Relaxed structures from a DFT study of an O vacancy in amorphous In-Ga-Zn oxide (In:Ga:Zn = 4:1:1)

They can include metastable forms and reference structures, such as a clean host or a free molecule. Learned potentials proposed many of the starting structures, and made any amorphous part.

A periodic cell (Ga12In48O101Zn12), relaxed in HSE06:
173
Lattice="13.1748 0 0 0 13.1748 0 0 0 13.1748" pbc="T T T"
O 1.888 10.623 0.123
Zn 9.219 1.771 0.308
In 9.024 4.847 0.271
Ga 1.347 6.891 0.522
Ga 11.352 10.112 0.533
In 4.47 4.783 0.612
O 12.605 8.702 0.639
O 1.856 2.238 0.728
O 10.481 3.191 0.68
O 9.581 9.9 0.679
In 5.564 12.379 0.692
O 2.445 5.365 0.962
O 9.954 6.725 1.042
Zn 0.707 11.931 1.106
Ga 6.645 2.155 1.251
O 3.912 8.501 1.309
O 7.482 8.269 1.624
Ga 3.024 10.096 1.55
O 5.632 3.573 1.816
O 12.24 10.959 1.913
O 7.325 11.875 1.909
O 4.401 11.195 2.056
O 8.168 4.995 2.224
O 1.351 7.626 2.16
O 5.675 0.842 2.346
O 8.302 1.949 2.259
In 11.335 2.114 2.314
O 4.809 6.128 2.278
Ga 0.19 9.121 2.383
In 8.429 10.226 2.436
O 12.961 3.43 2.627
In 5.592 8.156 2.56
O 0.88 13.143 2.703
In 1.335 2.006 2.758
In 8.839 6.918 2.811
O 1.608 10.331 2.751
In 2.922 6.702 3.118
In 7.971 0.174 3.227
In 6.281 4.915 3.274
In 11.641 12.485 3.271
O 3.216 2.506 3.425
Zn 8.902 3.589 3.407
O 6.471 9.745 3.641
O 9.595 11.971 3.646
Ga 4.558 1.276 3.725
O 9.301 8.774 3.731
O 12.627 8.537 3.947
In 5.341 11.434 3.954
O 6.819 6.918 4.109
O 10.594 3.042 4.168
In 1.701 11.979 4.238
O 4.113 7.981 4.34
O 3.775 12.819 4.34
O 9.899 6.017 4.389
O 1.962 5.566 4.51
In 12.47 4.019 4.668
O 7.609 4.11 4.768
O 6.756 12.687 4.757
O 0.889 2.604 4.928
O 4.812 4.778 4.923
O 12.743 11.512 4.92
In 2.916 3.762 5.029
In 11.186 7.432 5.013
In 7.629 8.718 5.083
O 5.274 1.985 5.248
O 8.737 1.016 5.49
O 2.181 10.357 5.524
In 0.289 9.487 5.618
Zn 9.111 12.161 5.588
In 5.271 6.635 5.74
O 12.438 5.768 5.814
O 1.736 0.114 5.936
Zn 6.106 3.667 5.923
Zn 8.607 5.592 5.867
O 8.151 10.505 6.029
In 3.742 9.162 6.16
O 4.855 11.017 6.16
In 9.96 2.475 6.256
In 6.753 0.913 6.352
Ga 0.645 1.51 6.385
O 11.468 8.92 6.413
O 8.807 7.673 6.542
In 1.499 6.104 6.592
O 5.965 8.546 6.56
In 3.585 12.668 6.639
O 12.183 0.693 6.724
O 11.911 3.184 6.674
O 2.206 4.167 6.88
O 0.825 7.973 6.949
O 6.763 5.749 7.042
O 3.634 7.079 7
In 12.296 11.888 7.014
O 9.396 4.308 7.232
O 10.264 11.664 7.17
In 9.631 9.577 7.316
In 6.543 10.774 7.444
O 6.576 2.79 7.597
O 5.036 0.532 7.692
In 11.693 4.909 7.814
O 0.278 10.415 7.85
O 7.466 12.717 7.851
In 7.281 7.637 8.077
O 9.853 1.322 8.242
O 0.937 1.778 8.262
O 3.293 9.346 8.306
In 12.43 8.35 8.361
O 2.561 12.175 8.382
Zn 4.837 2.343 8.504
In 7.611 4.396 8.533
O 0.585 5.55 8.585
O 7.857 9.594 8.598
Zn 9.269 12.488 8.646
In 11.921 1.64 8.678
O 11.15 6.641 8.707
Ga 1.94 10.474 8.748
Ga 3.957 7.686 8.781
In 1.515 3.701 8.87
O 10.76 9.39 9.03
O 3.456 3.309 9.247
Ga 6.166 13.154 9.297
O 5.707 11.372 9.355
O 12.005 3.546 9.484
O 8.13 6.301 9.489
O 5.679 7.807 9.54
In 1.371 0.021 9.666
O 12.481 13.056 9.71
O 3.151 6.486 9.822
Ga 9.088 1.754 9.854
O 5.979 4.538 10.131
O 5.315 1.382 10.249
O 8.339 3.337 10.179
O 0.229 8.284 10.206
O 7.748 0.58 10.325
In 9.969 6.547 10.358
In 1.191 6.505 10.505
O 1.654 10.963 10.537
O 9.639 11.869 10.523
In 3.904 4.674 10.705
In 9.939 9.83 10.8
In 6.213 9.956 10.782
O 10.558 1.559 10.944
In 6.483 6.399 10.959
O 2.054 1.209 11.139
O 1.761 4.58 11.13
In 6.566 2.732 11.348
O 8.001 9.013 11.284
In 11.312 3.399 11.498
O 4.351 9.579 11.566
In 11.376 12.796 11.586
Zn 3.942 1.311 11.737
O 10.45 5.179 11.816
O 10.468 7.989 11.755
In 0.609 9.592 11.821
Zn 3.272 11.182 11.809
O 11.788 10.628 11.969
In 8.133 12.596 12.068
O 4.552 3.255 12.25
O 4.728 6.199 12.217
O 1.913 7.825 12.241
O 6.633 11.315 12.329
O 12.972 2.715 12.357
O 7.832 6.274 12.438
Zn 3.902 7.993 12.5
Ga 0.95 1.293 12.593
O 3.941 12.773 12.613
O 13.084 13.022 12.857
O 6.662 0.916 13.012
O 7.784 3.164 13.015
O 13.147 5.914 12.958
In 1.091 4.094 13.127
Zn 11.53 6.925 13.141
In 8.627 8.108 13.059
O 9.81 13.171 13.086

A periodic cell (Ga12In48O101Zn12), relaxed in r2SCAN:
173
Lattice="13.1748 0 0 0 13.1748 0 0 0 13.1748" pbc="T T T"
In 8.844 4.796 0.178
O 1.881 10.655 0.208
O 10.177 3.092 0.417
Ga 11.345 10.046 0.39
Ga 1.24 6.932 0.541
In 4.633 4.758 0.595
O 12.624 8.647 0.553
O 9.591 9.835 0.661
In 5.575 12.434 0.723
O 1.892 2.202 0.753
Zn 9.652 1.169 0.872
O 2.494 5.457 0.96
O 9.961 6.624 1.004
Zn 0.635 11.987 1.033
Ga 6.68 2.224 1.234
O 3.88 8.477 1.388
Ga 3.008 10.098 1.63
O 7.54 8.272 1.681
O 12.248 10.902 1.816
O 7.467 11.918 1.785
In 11.494 2.88 2.003
O 5.467 3.438 2.016
O 4.419 11.188 2.089
O 11.151 0.868 2.173
O 8.319 1.932 2.237
O 1.298 7.641 2.187
O 5.721 0.801 2.341
O 8.164 4.91 2.253
O 4.883 6.122 2.283
Ga 0.144 9.159 2.303
In 8.48 10.217 2.436
O 0.019 3.801 2.587
In 5.632 8.155 2.585
O 0.737 0.005 2.683
In 1.302 2.054 2.78
In 8.862 6.843 2.783
O 1.593 10.318 2.846
In 2.942 6.7 3.046
In 11.639 12.359 3.248
In 7.96 0.156 3.259
In 6.276 4.853 3.329
O 3.175 2.483 3.517
Zn 8.924 3.528 3.455
O 6.542 9.775 3.645
Ga 4.6 1.331 3.696
O 9.607 11.895 3.67
O 9.391 8.706 3.758
O 12.53 8.615 3.862
In 5.296 11.396 4.027
O 10.729 3.158 4.086
O 6.836 6.902 4.148
In 1.694 12.087 4.208
O 9.93 5.951 4.379
O 4.117 7.998 4.37
O 3.77 12.874 4.353
O 1.967 5.609 4.514
O 7.63 4.054 4.809
In 12.498 4.197 4.761
O 6.768 12.629 4.787
O 0.78 2.635 4.864
O 12.734 11.584 4.938
O 4.809 4.78 5.013
In 11.092 7.52 4.96
In 2.896 3.804 5.082
In 7.685 8.685 5.079
O 5.373 2.01 5.203
O 8.801 0.985 5.44
In 0.31 9.579 5.435
O 2.181 10.53 5.577
Zn 9.17 12.138 5.614
In 5.304 6.67 5.773
Zn 8.642 5.523 5.868
O 12.418 5.949 5.902
O 1.66 0.161 5.97
Zn 6.122 3.689 6.013
O 8.227 10.47 6.046
In 10.071 2.43 6.24
In 3.594 9.142 6.189
O 4.83 10.958 6.162
In 6.785 0.919 6.345
Ga 0.591 1.605 6.38
O 11.614 8.959 6.406
O 8.933 7.625 6.519
O 12.073 0.818 6.632
In 1.451 6.157 6.595
O 6.1 8.572 6.631
In 3.551 12.65 6.62
O 11.932 3.342 6.772
O 1.066 8.149 6.792
O 1.963 4.153 6.878
O 3.674 7.088 7.041
O 6.807 5.74 7.056
In 12.393 12.031 7.113
O 9.357 4.236 7.247
O 10.355 11.609 7.212
In 9.757 9.531 7.258
In 6.577 10.693 7.427
O 5.033 0.524 7.666
O 6.57 2.76 7.661
O 7.459 12.669 7.798
O 0.34 10.495 7.94
In 11.581 5.04 7.981
In 7.375 7.603 8.103
O 9.825 1.316 8.221
O 0.909 1.763 8.252
In 12.705 8.518 8.265
O 3.32 9.376 8.36
O 2.632 12.235 8.437
Zn 4.775 2.317 8.506
In 7.63 4.367 8.61
O 0.499 5.749 8.607
Zn 9.238 12.463 8.6
In 11.898 1.669 8.713
O 8.087 9.576 8.658
Ga 3.969 7.698 8.817
Ga 2.02 10.544 8.839
In 1.37 3.73 8.956
O 10.704 8.646 8.97
O 3.402 3.372 9.151
O 5.725 11.306 9.304
Ga 6.135 13.116 9.259
O 8.209 6.297 9.534
O 5.696 7.862 9.533
O 12.48 12.908 9.451
O 12.285 3.523 9.616
In 1.374 0.074 9.685
O 3.124 6.51 9.841
Ga 9.088 1.689 9.874
In 10.278 6.5 10.02
O 5.997 4.564 10.131
O 5.263 1.331 10.247
O 0.318 8.351 10.153
O 7.765 0.468 10.267
O 8.352 3.262 10.3
O 9.642 11.665 10.373
In 9.54 9.593 10.452
In 1.169 6.523 10.586
O 1.679 11.069 10.602
In 3.902 4.692 10.661
O 10.706 1.478 10.788
In 6.016 9.925 10.827
In 6.53 6.46 10.98
O 1.917 1.389 11.135
O 1.729 4.54 11.106
O 7.729 8.86 11.317
In 6.495 2.691 11.364
In 11.402 12.595 11.389
In 11.272 3.365 11.553
O 10.332 7.944 11.622
O 4.176 9.584 11.636
Zn 3.825 1.377 11.768
O 10.413 5.201 11.76
In 0.646 9.614 11.838
O 11.894 10.572 11.889
Zn 3.232 11.261 11.925
In 8.097 12.543 12.061
O 4.4 3.252 12.218
O 4.705 6.201 12.197
O 1.893 7.843 12.269
O 6.516 11.337 12.299
Ga 0.852 1.352 12.642
O 7.62 6.309 12.647
Zn 3.869 7.947 12.573
O 3.899 12.866 12.675
O 13.113 12.985 12.68
O 12.804 2.781 12.791
O 13.15 5.912 12.835
Zn 11.416 6.763 12.929
O 9.901 12.885 12.905
O 6.772 0.957 12.983
O 7.158 3.562 13.109
In 8.638 8.065 13.052
In 1.205 4.118 13.154

A periodic cell (Ga12In48O101Zn12), relaxed in HSE06:
173
Lattice="13.1748 0 0 0 13.1748 0 0 0 13.1748" pbc="T T T"
In 8.878 4.799 0.193
O 1.881 10.663 0.189
Ga 11.352 10.031 0.417
O 10.256 3.121 0.484
Ga 1.234 6.926 0.536
In 4.559 4.789 0.595
O 12.622 8.634 0.59
O 9.597 9.808 0.669
In 5.594 12.437 0.712
O 1.865 2.218 0.767
Zn 9.712 1.198 0.86
O 2.471 5.437 0.936
O 9.954 6.635 0.999
Zn 0.62 11.979 1.048
Ga 6.7 2.211 1.214
O 3.901 8.509 1.369
Ga 3.024 10.12 1.601
O 7.52 8.262 1.662
O 12.243 10.889 1.85
O 5.515 3.496 1.932
O 7.432 11.893 1.861
In 11.451 2.874 2.134
O 4.428 11.211 2.063
O 11.16 0.859 2.227
O 8.33 1.919 2.243
O 1.327 7.642 2.175
O 5.707 0.835 2.323
O 8.17 4.939 2.252
O 4.839 6.137 2.283
Ga 0.164 9.15 2.321
In 8.461 10.196 2.42
In 5.622 8.155 2.572
O 13.168 3.737 2.69
O 0.758 13.169 2.718
In 1.303 2.036 2.791
In 8.867 6.867 2.778
O 1.608 10.328 2.812
In 2.935 6.726 3.08
In 8.001 0.155 3.26
In 6.266 4.884 3.292
In 11.644 12.338 3.277
O 3.169 2.486 3.519
Zn 8.873 3.524 3.455
O 6.51 9.76 3.64
Ga 4.585 1.317 3.69
O 9.348 8.73 3.739
O 9.62 11.92 3.703
O 12.584 8.587 3.892
In 5.341 11.428 3.978
O 10.675 3.186 4.147
O 6.814 6.908 4.138
In 1.722 12.041 4.208
O 3.791 12.848 4.327
O 9.918 6.008 4.384
O 4.125 8.003 4.36
O 1.98 5.635 4.532
O 7.592 4.093 4.786
In 12.488 4.119 4.845
O 6.79 12.652 4.771
O 0.805 2.613 4.929
O 4.793 4.782 4.974
In 11.162 7.479 4.965
O 12.748 11.557 4.956
In 2.882 3.821 5.063
In 7.657 8.689 5.066
O 5.347 1.987 5.205
O 8.775 1.022 5.471
In 0.314 9.554 5.487
O 2.191 10.456 5.55
Zn 9.128 12.149 5.635
In 5.281 6.658 5.754
O 1.742 0.131 5.932
Zn 8.608 5.565 5.857
O 12.426 5.896 5.913
Zn 6.094 3.68 5.967
O 8.201 10.46 6.045
O 4.859 10.997 6.149
In 3.689 9.171 6.166
In 6.767 0.924 6.338
In 9.969 2.492 6.292
Ga 0.664 1.524 6.397
O 11.572 8.947 6.394
O 8.856 7.635 6.523
In 1.458 6.158 6.609
O 6.049 8.593 6.615
In 3.592 12.655 6.623
O 12.151 0.776 6.669
O 11.849 3.321 6.826
O 2.022 4.179 6.882
O 0.963 8.105 6.86
O 3.656 7.115 7.012
O 6.746 5.768 7.058
In 12.34 11.991 7.101
O 9.278 4.271 7.235
In 9.722 9.512 7.236
O 10.32 11.594 7.228
In 6.578 10.702 7.431
O 6.544 2.783 7.627
O 5.039 0.529 7.684
O 7.457 12.668 7.769
O 0.312 10.492 7.93
In 11.617 5.032 8.038
In 7.328 7.614 8.09
O 9.85 1.324 8.225
O 0.951 1.761 8.254
In 12.649 8.537 8.298
O 3.311 9.385 8.324
O 2.606 12.239 8.409
Zn 4.791 2.33 8.516
In 7.581 4.395 8.58
O 0.521 5.699 8.618
O 8.063 9.574 8.648
Zn 9.221 12.454 8.64
In 11.916 1.67 8.687
Ga 3.964 7.713 8.787
Ga 2.011 10.547 8.802
In 1.403 3.725 8.941
O 10.663 8.65 8.952
O 3.416 3.373 9.181
Ga 6.166 13.128 9.249
O 5.756 11.321 9.317
O 8.185 6.313 9.512
O 5.68 7.861 9.517
O 12.485 12.944 9.505
O 12.303 3.495 9.614
In 1.373 0.071 9.68
O 3.125 6.532 9.822
Ga 9.096 1.708 9.864
In 10.236 6.468 10.024
O 5.988 4.609 10.13
O 7.831 0.409 10.212
O 5.338 1.359 10.247
O 8.298 3.256 10.225
O 0.269 8.328 10.174
In 9.49 9.564 10.431
O 9.671 11.618 10.397
In 1.183 6.533 10.559
O 1.677 11.044 10.571
In 3.907 4.726 10.655
O 10.674 1.497 10.816
In 6.023 9.958 10.851
In 6.533 6.495 10.976
O 1.962 1.329 11.147
O 1.752 4.572 11.098
In 6.493 2.776 11.349
O 7.694 8.828 11.312
In 11.41 12.591 11.411
In 11.294 3.359 11.547
O 10.303 7.929 11.598
O 4.191 9.599 11.629
Zn 3.876 1.373 11.748
O 10.406 5.171 11.752
In 0.652 9.613 11.83
O 11.938 10.585 11.945
Zn 3.22 11.268 11.904
In 8.108 12.576 12.047
O 4.436 3.281 12.208
O 4.707 6.218 12.196
O 1.879 7.84 12.262
O 6.585 11.317 12.329
Ga 0.876 1.345 12.635
O 7.642 6.283 12.619
Zn 3.86 7.966 12.564
O 3.951 12.852 12.636
O 12.861 2.783 12.689
O 13.106 13.003 12.711
O 13.14 5.903 12.859
Zn 11.412 6.766 12.926
O 9.9 12.895 12.904
O 6.773 0.915 12.99
In 8.627 8.05 13.045
O 7.321 3.456 13.076
In 1.203 4.117 13.108
